Relaxed point defects in Cd2SnO4 (R-3)

Each is one defect in a periodic cell, named by the atoms that it adds and removes. Nearby atoms may have rearranged, and its site needn't be the most stable one. Unless it was free, the lattice is the bulk crystal's, which may come from another functional.

Cd in place of one Sn atom (Cd25O48Sn11, charge -2), loosely relaxed in r2SCAN:
84
Lattice="7.5664 -4.3685 6.4854 -7.5664 -4.3685 6.4854 0 -8.737 -6.4854" pbc="T T T"
Cd -2.018 -11.103 -2.555
Cd 3.245 -9.342 -2.48
Cd -1.089 -5.693 -2.494
Cd 4.335 -12.23 -0.898
Cd -5.173 -10.767 -0.857
O 0.275 -5.443 -0.886
Cd 0.707 -3.235 -0.852
Cd 1.125 -11.881 -0.676
O 2.74 -10.432 -0.685
O -2.839 -10.307 -0.743
Cd -3.221 -8.19 -0.743
Cd 2.198 -6.271 -0.74
O -5.119 -8.885 0.639
O 2.869 -7.751 0.71
O -2.631 -6.722 0.68
O 2.477 -4.257 0.733
O 2.614 -13.117 0.751
O -0.538 -11.653 0.756
Sn -2.517 -11.566 0.811
Sn 3.723 -9.532 0.815
Cd -1.078 -5.287 0.799
O -4.64 -11.807 1.049
O 4.981 -11.27 1.006
O -0.258 -2.968 1.103
O 2.63 -10.626 2.238
O -2.921 -10.027 2.168
Cd 2.433 -6.387 2.315
O 4.576 -14.224 2.445
Sn 3.862 -12.373 2.406
Cd 0.836 -12.016 2.368
Sn -5.052 -10.283 2.417
O 4.984 -8.752 2.416
Cd -3.246 -7.77 2.405
O 0.479 -5.485 2.374
Sn 1.175 -3.548 2.443
O 0.145 -14.272 2.529
O -7.025 -10.181 2.484
O 4.701 -5.864 2.494
O -2.451 -12.993 2.551
O -4.879 -6.021 2.559
O 2.441 -2.02 2.557
O -2.535 -4.325 2.854
O -4.699 -11.592 3.917
O 4.883 -11.517 3.908
O -4.859 -8.698 3.85
O -2.22 -15.561 4.001
Sn -1.15 -13.907 4.044
O 2.431 -12.977 3.972
Sn 5.068 -7.142 4.008
O 7.043 -6.996 3.969
O -0.025 -3.104 4.001
Cd -2.401 -11.055 4.073
Cd 3.299 -9.654 4.144
Cd -0.866 -5.396 4.119
Sn -3.976 -5.101 4.109
O 2.54 -4.431 4.113
O -5.142 -3.496 4.105
O 2.907 -7.41 4.196
O -0.356 -11.926 4.251
O -2.621 -6.82 4.312
O 5.074 -8.645 5.417
O 0.323 -14.256 5.462
O -5.008 -6.298 5.496
O 4.631 -5.719 5.51
O -2.431 -13.23 5.75
Sn 1.156 -12.293 5.667
O 2.101 -10.566 5.677
O -2.877 -9.76 5.713
Sn -3.706 -7.955 5.689
Sn 2.516 -5.976 5.656
O 0.536 -5.8 5.729
O -2.723 -4.413 5.895
O -0.108 -11.944 7.203
Cd -2.142 -11.214 7.18
Cd 3.29 -9.46 7.173
O 2.843 -7.313 7.155
O -2.69 -7.079 7.194
Cd -1.051 -5.697 7.213
Cd 5.169 -6.912 7.344
Cd -0.819 -14.209 7.366
Cd -4.35 -5.305 7.379
Cd 1.046 -11.776 9.035
Cd -3.236 -8.095 9.024
Cd 2.183 -6.361 9.012

Cd in place of one Sn atom (Cd25O48Sn11, charge -1, atomic moments summing to 0.9 μB), loosely relaxed in r2SCAN:
84
Lattice="7.5664 -4.3685 6.4854 -7.5664 -4.3685 6.4854 0 -8.737 -6.4854" pbc="T T T"
Cd -2.013 -11.106 -2.544
Cd 3.238 -9.345 -2.482
Cd -1.103 -5.672 -2.495
Cd 4.342 -12.228 -0.896
Cd -5.179 -10.771 -0.86
O 0.262 -5.457 -0.873
Cd -3.24 -8.191 -0.755
Cd 0.723 -3.217 -0.84
Cd 1.125 -11.88 -0.677
O 2.746 -10.44 -0.688
O -2.847 -10.303 -0.739
Cd 2.22 -6.27 -0.73
O 2.625 -13.121 0.745
O -0.542 -11.661 0.75
O -5.128 -8.888 0.656
O 2.866 -7.752 0.719
O -2.638 -6.719 0.68
O 2.462 -4.257 0.713
Sn -2.519 -11.565 0.813
Sn 3.719 -9.534 0.813
Cd -1.094 -5.277 0.82
O -4.649 -11.802 1.05
O 4.985 -11.268 1.014
O -0.267 -2.998 1.099
O 2.628 -10.635 2.232
O -2.927 -10.026 2.172
Cd 2.439 -6.394 2.327
Sn 3.863 -12.373 2.405
Cd 0.83 -12.013 2.365
Sn -5.056 -10.284 2.421
O 4.978 -8.752 2.428
Cd -3.254 -7.784 2.405
O 0.481 -5.493 2.356
Sn 1.18 -3.549 2.444
O 0.148 -14.263 2.53
O 4.579 -14.221 2.463
O -2.456 -12.989 2.549
O -7.039 -10.133 2.515
O 4.708 -5.861 2.491
O 2.437 -2.02 2.548
O -4.858 -6.02 2.554
O -2.519 -4.332 2.843
O -4.866 -8.69 3.846
O -4.72 -11.593 3.92
O 4.88 -11.503 3.914
O -2.229 -15.555 3.998
Sn -1.153 -13.908 4.041
O 2.439 -12.977 3.982
Sn 5.067 -7.142 4
O 7.048 -7.039 3.977
O -0.028 -3.128 3.998
Cd -2.402 -11.061 4.071
Cd 3.275 -9.656 4.131
Cd -0.853 -5.41 4.121
Sn -3.955 -5.091 4.116
O 2.539 -4.438 4.097
O -5.126 -3.492 4.093
O 2.919 -7.415 4.206
O -0.356 -11.928 4.251
O -2.615 -6.823 4.299
O 5.086 -8.664 5.415
O 0.323 -14.256 5.465
O -4.997 -6.294 5.485
O 4.638 -5.724 5.503
Sn 1.151 -12.292 5.665
O 2.123 -10.581 5.689
O -2.908 -9.772 5.708
Sn -3.699 -7.952 5.683
Sn 2.521 -5.972 5.659
O 0.54 -5.803 5.731
O -2.429 -13.227 5.758
O -2.727 -4.411 5.888
O -0.109 -11.943 7.203
Cd -2.141 -11.209 7.174
Cd 3.286 -9.443 7.169
O 2.861 -7.307 7.157
O -2.689 -7.079 7.188
Cd -1.048 -5.698 7.215
Cd -0.822 -14.204 7.363
Cd 5.176 -6.879 7.351
Cd -4.349 -5.302 7.377
Cd 1.048 -11.762 9.024
Cd -3.234 -8.092 9.019
Cd 2.181 -6.358 9.008

Sn in place of one O atom (Cd24O47Sn13, charge +2), loosely relaxed in r2SCAN:
84
Lattice="7.5664 -4.3685 6.4854 -7.5664 -4.3685 6.4854 0 -8.737 -6.4854" pbc="T T T"
Cd -2.126 -11.192 -2.496
Cd -0.981 -5.697 -2.493
Cd 3.204 -9.371 -2.384
Cd 0.809 -3.228 -0.852
Cd 4.447 -12.212 -0.819
Cd -5.139 -10.813 -0.821
Cd 1.037 -12.067 -0.711
O -2.81 -10.195 -0.699
Cd -3.215 -8.059 -0.622
Cd 2.236 -6.219 -0.624
O 0.152 -5.52 -0.632
O 2.201 -10.116 -0.511
Sn 0.419 -8.989 -0.074
O 2.705 -13.026 0.594
O -5.113 -8.928 0.65
Sn -2.43 -11.433 0.843
O -0.388 -10.927 0.78
Sn -1.28 -5.179 0.756
O 2.382 -4.202 0.798
O -1.899 -7.067 0.857
O 4.877 -11.135 1.023
Sn 3.553 -9.406 0.956
O 2.069 -7.945 0.986
O -4.566 -11.775 1.072
O -0.359 -3.271 1.062
O 0.152 -14.232 2.314
O 2.579 -10.635 2.322
O -2.954 -9.999 2.292
Cd 0.779 -11.922 2.356
O -7.029 -10.096 2.447
O 4.644 -14.108 2.503
O -2.307 -12.837 2.473
Sn 3.893 -12.277 2.494
Sn -5.056 -10.321 2.464
Cd -3.159 -7.792 2.451
Cd 2.178 -6.262 2.451
O 4.605 -5.906 2.494
Sn 1.219 -3.424 2.46
O 2.158 -1.712 2.527
O 4.768 -8.723 2.558
O -4.766 -6.097 2.588
O -2.355 -4.576 2.552
Cd -0.487 -5.696 3.636
Sn -1.071 -13.883 3.851
O 2.38 -12.974 3.923
O -2.494 -15.26 4.046
O -4.771 -11.599 4.014
O 4.876 -11.393 4.008
O -4.919 -8.691 3.988
O 6.966 -7.474 3.985
Sn 5.008 -7.178 4.01
O 2.581 -4.323 4.015
O -4.54 -3.342 4.015
O -0.121 -3.246 3.954
Sn -3.758 -5.161 4.099
Cd -2.457 -11.089 4.177
Cd 3.249 -9.646 4.224
O -0.364 -11.948 4.298
O 2.921 -7.396 4.289
O -2.478 -6.819 4.385
O 0.274 -14.323 5.382
O -4.913 -6.221 5.507
O 4.708 -5.689 5.454
O 0.592 -5.726 5.564
Sn 1.191 -12.366 5.673
Sn -3.693 -7.928 5.716
Sn 2.575 -5.919 5.698
O 2.364 -10.762 5.819
O -3.03 -9.798 5.825
O 4.989 -8.695 5.861
O -2.729 -13.014 6.034
O -2.499 -4.316 5.952
Cd -1.043 -5.822 6.953
O -0.06 -11.956 7.206
Cd -2.003 -11.107 7.242
O 2.815 -7.171 7.247
Cd -0.893 -14.167 7.316
Cd 2.965 -9.28 7.289
O -2.732 -7.088 7.284
Cd 5.173 -6.708 7.387
Cd -4.235 -5.234 7.433
Cd 1.111 -11.877 9.043
Cd -3.184 -8.133 9.101
Cd 2.214 -6.209 9.094

Sn in place of one O atom (Cd24O47Sn13, charge +4), loosely relaxed in r2SCAN:
84
Lattice="7.5664 -4.3685 6.4854 -7.5664 -4.3685 6.4854 0 -8.737 -6.4854" pbc="T T T"
O 2.227 -10.405 -3.979
Cd -2.146 -11.129 -2.513
Cd -0.938 -5.74 -2.527
Cd 3.231 -9.364 -2.372
Cd -5.106 -10.796 -0.853
Cd 0.772 -3.304 -0.809
Cd 4.7 -12.281 -0.739
Cd 1.072 -11.977 -0.675
O -2.765 -10.182 -0.691
Cd 2.172 -6.277 -0.721
Cd -3.197 -8.049 -0.606
O 0.097 -5.587 -0.584
O 2.141 -10.013 -0.524
Sn 0.32 -8.909 0.006
O 2.787 -12.98 0.411
O -5.074 -8.93 0.641
Sn -1.391 -5.243 0.722
Sn -2.39 -11.434 0.846
O -0.363 -10.882 0.819
O 2.315 -4.209 0.835
Sn 3.542 -9.409 0.917
O -1.715 -7.197 0.918
O -4.516 -11.779 1.017
O 2.045 -7.9 1.01
O 4.902 -11.106 1.059
O -0.393 -3.4 1.13
O 2.586 -10.65 2.286
O -2.942 -10.006 2.29
Cd 2.574 -6.242 2.275
O 0.169 -14.209 2.418
O 4.64 -14.102 2.443
Cd 0.766 -11.902 2.409
Sn -5.033 -10.342 2.418
O -6.995 -10.081 2.429
Cd -3.169 -7.812 2.419
Sn 1.218 -3.318 2.437
O -2.295 -12.861 2.502
Sn 3.922 -12.258 2.511
O 4.74 -8.669 2.507
O -4.834 -6.121 2.47
O 4.839 -5.825 2.52
O -2.328 -4.718 2.562
O 2.399 -4.512 3.72
Sn -1.09 -13.861 3.938
O 2.413 -12.98 3.898
O -4.764 -11.615 3.955
O 4.892 -11.373 4.03
O -4.945 -8.709 4.007
O 6.956 -7.641 4.029
Sn 5.043 -7.181 3.995
Sn -3.931 -5.234 4.018
O -4.45 -3.337 3.981
O -0.095 -3.168 3.95
O -2.479 -15.294 4.102
Cd -2.466 -11.077 4.18
Cd 3.238 -9.624 4.172
O 2.948 -7.369 4.244
Cd -0.881 -5.337 4.166
O -0.363 -11.927 4.344
O -2.617 -6.841 4.368
O 0.303 -14.316 5.414
O 4.715 -5.711 5.426
O -5.003 -6.233 5.504
Sn 2.554 -5.906 5.638
Sn 1.208 -12.368 5.686
Sn -3.757 -7.963 5.714
O 0.574 -5.668 5.664
O 2.425 -10.796 5.772
O -3.139 -9.848 5.862
O 4.903 -8.693 5.923
O -2.702 -13.039 5.99
O -2.37 -4.331 5.968
O -0.027 -11.941 7.215
Cd -1.947 -11.082 7.191
Cd 2.742 -9.234 7.203
O 2.754 -7.136 7.221
Cd -1.033 -5.867 7.153
Cd -0.883 -14.141 7.335
O -2.769 -7.111 7.252
Cd 5.113 -6.76 7.369
Cd -4.197 -5.217 7.375
Cd 1.085 -11.944 9.074
Cd -3.149 -8.08 9.125
Cd 2.218 -6.195 9.092

Sn in place of one O atom (Cd24O47Sn13, charge -2), loosely relaxed in r2SCAN:
84
Lattice="7.5664 -4.3685 6.4854 -7.5664 -4.3685 6.4854 0 -8.737 -6.4854" pbc="T T T"
Sn 0.239 -8.076 -3.676
Cd -2.096 -11.17 -2.651
Cd 3.282 -9.323 -2.501
Cd -1.11 -5.808 -2.526
Cd -5.103 -10.685 -0.969
Cd 0.779 -3.291 -0.853
Cd 4.426 -12.179 -0.796
O -2.709 -10.301 -0.77
Cd 2.116 -6.315 -0.782
Cd 1.107 -11.779 -0.67
O 2.809 -10.462 -0.719
Cd -2.957 -8.194 -0.714
O 0.079 -5.517 -0.692
O -4.953 -8.73 0.476
O 2.715 -13.107 0.75
O 2.721 -7.788 0.716
O 2.387 -4.248 0.662
O -0.524 -11.683 0.785
Sn -2.494 -11.59 0.767
Sn 3.738 -9.491 0.807
O -2.353 -6.715 0.764
Sn -1.163 -5.121 0.846
O -4.554 -11.838 0.879
O 5.031 -11.134 1.071
O -0.326 -3.153 1.088
O 2.562 -10.621 2.146
Sn -5.183 -10.273 2.233
O -3.038 -10.069 2.165
O 0.35 -5.552 2.24
Cd 2.441 -6.401 2.324
Sn 3.869 -12.297 2.448
Cd 0.819 -12.04 2.398
Cd -3.297 -7.82 2.357
O 5.161 -13.825 2.45
O 4.883 -8.718 2.546
O -4.79 -5.946 2.484
O 4.744 -5.884 2.488
Sn 1.193 -3.589 2.469
O 0.033 -14.276 2.577
O -2.491 -12.921 2.647
O -2.337 -4.487 2.625
O 2.471 -2.066 2.555
O -5.298 -11.722 3.747
O -5.048 -8.74 3.748
O 2.416 -13.062 3.856
O -4.588 -3.297 3.934
O -2.174 -15.579 4.049
Cd -2.362 -11.026 4.03
Sn 5.054 -7.184 4.034
O 7.031 -7.158 4.023
O 2.466 -4.537 3.97
O -0.053 -3.178 3.997
O 4.545 -11.281 4.07
Cd 3.007 -9.614 4.065
Sn -3.809 -5.13 4.05
Sn -1.171 -13.884 4.164
Cd -0.773 -5.489 4.17
O -0.328 -11.912 4.307
O 2.927 -7.415 4.269
O -2.593 -6.919 4.272
O -4.978 -6.269 5.392
O 4.645 -5.649 5.422
O 0.337 -14.242 5.551
O -2.514 -13.103 5.7
Sn 1.171 -12.251 5.709
O 1.865 -10.4 5.719
O -3.081 -9.879 5.677
Sn -3.714 -7.976 5.698
Sn 2.538 -5.916 5.676
O 5.135 -8.549 5.815
O 0.562 -5.813 5.818
O -2.602 -4.477 5.8
Cd 3.266 -9.368 7.068
Cd -2.101 -11.239 7.174
O 2.927 -7.195 7.215
O -2.723 -7.121 7.21
Cd -1.104 -5.708 7.236
O -0.09 -12.084 7.313
Cd 5.194 -6.593 7.35
Cd -4.472 -5.308 7.332
Cd -0.486 -14.378 7.693
Cd 2.002 -6.351 8.962
Cd 1.056 -11.552 9.072
Cd -3.208 -8.109 9.09

Sn in place of one O atom (Cd24O47Sn13, charge +5, atomic moments summing to 0.8 μB), loosely relaxed in r2SCAN:
84
Lattice="7.5664 -4.3685 6.4854 -7.5664 -4.3685 6.4854 0 -8.737 -6.4854" pbc="T T T"
Cd -0.961 -5.737 -2.567
Cd -2.128 -11.052 -2.499
Cd 3.201 -9.356 -2.316
Cd -5.112 -10.82 -0.874
Cd 0.781 -3.343 -0.844
Cd 4.783 -12.302 -0.72
Cd 1.056 -11.918 -0.691
O -2.684 -10.126 -0.658
Cd 2.222 -6.295 -0.722
Cd -3.266 -8.04 -0.647
O 0.125 -5.689 -0.639
O 1.947 -9.874 -0.488
Sn 0.204 -8.819 0.275
O 2.783 -12.924 0.431
O -5.078 -8.941 0.613
Sn -1.315 -5.347 0.696
O 2.303 -4.228 0.829
Sn -2.389 -11.418 0.864
O -0.38 -10.737 0.917
Sn 3.462 -9.371 0.948
O -1.432 -7.431 0.9
O -4.511 -11.77 0.995
O 4.862 -11.062 1.039
O 1.888 -7.876 1.131
O -0.374 -3.462 1.105
O 2.561 -10.638 2.301
O -2.968 -9.994 2.305
Cd 2.549 -6.202 2.313
O 0.208 -14.22 2.378
O 4.657 -14.107 2.393
Cd 0.78 -11.93 2.397
Sn -5.052 -10.34 2.403
O -7.012 -10.057 2.392
Cd -3.101 -7.819 2.395
O -4.804 -6.183 2.424
Sn 1.217 -3.3 2.421
O -2.261 -12.839 2.485
Sn 3.915 -12.264 2.471
O 4.674 -8.628 2.505
O 4.811 -5.766 2.514
O -2.268 -4.941 2.472
O 2.342 -1.727 2.525
O 2.38 -4.474 3.749
Sn -1.058 -13.881 3.882
O 2.433 -13.004 3.898
O -4.779 -11.617 3.929
O -0.113 -3.135 3.922
O 4.885 -11.386 4.003
O -4.982 -8.705 4.038
O 6.924 -7.665 4.022
Sn 5.031 -7.134 3.963
Sn -3.94 -5.286 3.984
O -4.34 -3.358 3.963
O -2.478 -15.254 4.142
Cd -2.472 -11.099 4.179
Cd 3.252 -9.613 4.189
Cd -0.878 -5.308 4.18
O -0.367 -11.95 4.332
O 2.959 -7.34 4.276
O -2.613 -6.857 4.369
O 0.292 -14.339 5.399
O -5.007 -6.218 5.496
O 4.739 -5.718 5.454
Sn 1.189 -12.386 5.677
Sn -3.767 -7.961 5.715
Sn 2.57 -5.865 5.668
O 0.594 -5.595 5.673
O 2.417 -10.819 5.762
O -3.131 -9.84 5.841
O -2.875 -12.949 6.028
O 4.902 -8.84 5.971
O -2.283 -4.285 6.007
Cd -1.019 -5.898 7.127
O -0.062 -11.962 7.201
Cd -1.957 -11.046 7.2
Cd 2.778 -9.242 7.181
O -2.771 -7.106 7.245
O 2.776 -7.138 7.22
Cd -0.931 -14.124 7.302
Cd 5.134 -6.851 7.366
Cd -4.173 -5.2 7.36
Cd 1.07 -11.965 9.056
Cd -3.209 -8.005 9.145
Cd 2.258 -6.21 9.094

Sn in place of one Cd atom (Cd23O48Sn13, charge +2), loosely relaxed in r2SCAN:
84
Lattice="7.5664 -4.3685 6.4854 -7.5664 -4.3685 6.4854 0 -8.737 -6.4854" pbc="T T T"
O 0.311 -5.887 -3.81
Cd 3.161 -9.349 -2.568
Cd -2.13 -11.18 -2.459
Sn -1.165 -5.447 -2.475
Cd 4.357 -12.177 -0.883
Cd 0.86 -3.219 -0.893
Cd -5.149 -10.795 -0.845
Cd -3.194 -8.087 -0.751
O -0.029 -5.697 -0.815
Cd 1.026 -11.814 -0.72
O 2.701 -10.437 -0.746
O -2.875 -10.209 -0.665
Cd 2.129 -6.267 -0.679
O 2.364 -4.272 0.612
O 2.728 -13.068 0.677
Sn 3.694 -9.545 0.744
O -0.579 -11.68 0.765
O -5.256 -8.93 0.83
O 2.993 -7.702 0.788
O -2.392 -6.75 0.757
Sn -1.196 -5.194 0.822
Sn -2.554 -11.503 0.855
O -0.37 -3.254 0.944
O 4.997 -11.188 1.021
O -4.693 -11.803 1.081
O 2.649 -10.617 2.223
O 0.346 -5.576 2.157
O -3.02 -10.03 2.254
Cd 0.834 -11.977 2.358
Cd -3.287 -7.83 2.377
Cd 2.43 -6.394 2.38
Sn 1.159 -3.602 2.404
O 0.122 -14.23 2.506
O 4.823 -14.047 2.549
Sn 3.958 -12.288 2.451
Sn -5.167 -10.303 2.487
O 4.83 -5.878 2.525
O -2.415 -4.468 2.501
O 2.315 -2.01 2.464
O -2.495 -12.946 2.592
O -4.852 -6.006 2.558
O 4.979 -8.841 2.706
O 2.516 -12.938 3.932
O 5.077 -11.355 3.944
O -5.017 -8.697 3.929
O 2.491 -4.544 3.882
O -0.114 -3.244 3.922
O -2.279 -15.513 3.988
Sn -1.166 -13.882 4.024
O -4.823 -11.596 3.982
O 7.008 -7.68 3.963
O -4.621 -3.29 3.968
Cd -2.437 -11.079 4.108
Cd 3.105 -9.622 4.13
Sn 5.036 -7.134 4.052
Cd -0.781 -5.516 4.099
Sn -3.852 -5.109 4.054
O -0.324 -11.914 4.274
O 2.939 -7.415 4.284
O -2.596 -6.824 4.255
O 0.373 -14.28 5.415
O -4.968 -6.231 5.437
O 4.697 -5.689 5.475
O 5.145 -8.782 5.55
Sn 1.164 -12.328 5.676
O -2.915 -9.745 5.708
Sn -3.686 -7.935 5.664
Sn 2.537 -5.907 5.693
O -2.402 -13.234 5.807
O 2.439 -10.811 5.781
O 0.571 -5.72 5.754
O -2.685 -4.362 5.826
Cd -2.147 -11.189 7.145
O -0.121 -11.934 7.188
Cd 3.208 -9.345 7.223
O 2.933 -7.21 7.193
O -2.736 -7.042 7.193
Cd -1.087 -5.623 7.19
Cd -0.765 -14.231 7.305
Cd -4.353 -5.275 7.348
Cd 5.194 -6.653 7.429
Cd 1.079 -11.726 8.964
Cd -3.192 -8.109 9.013
Cd 2.152 -6.24 9.003
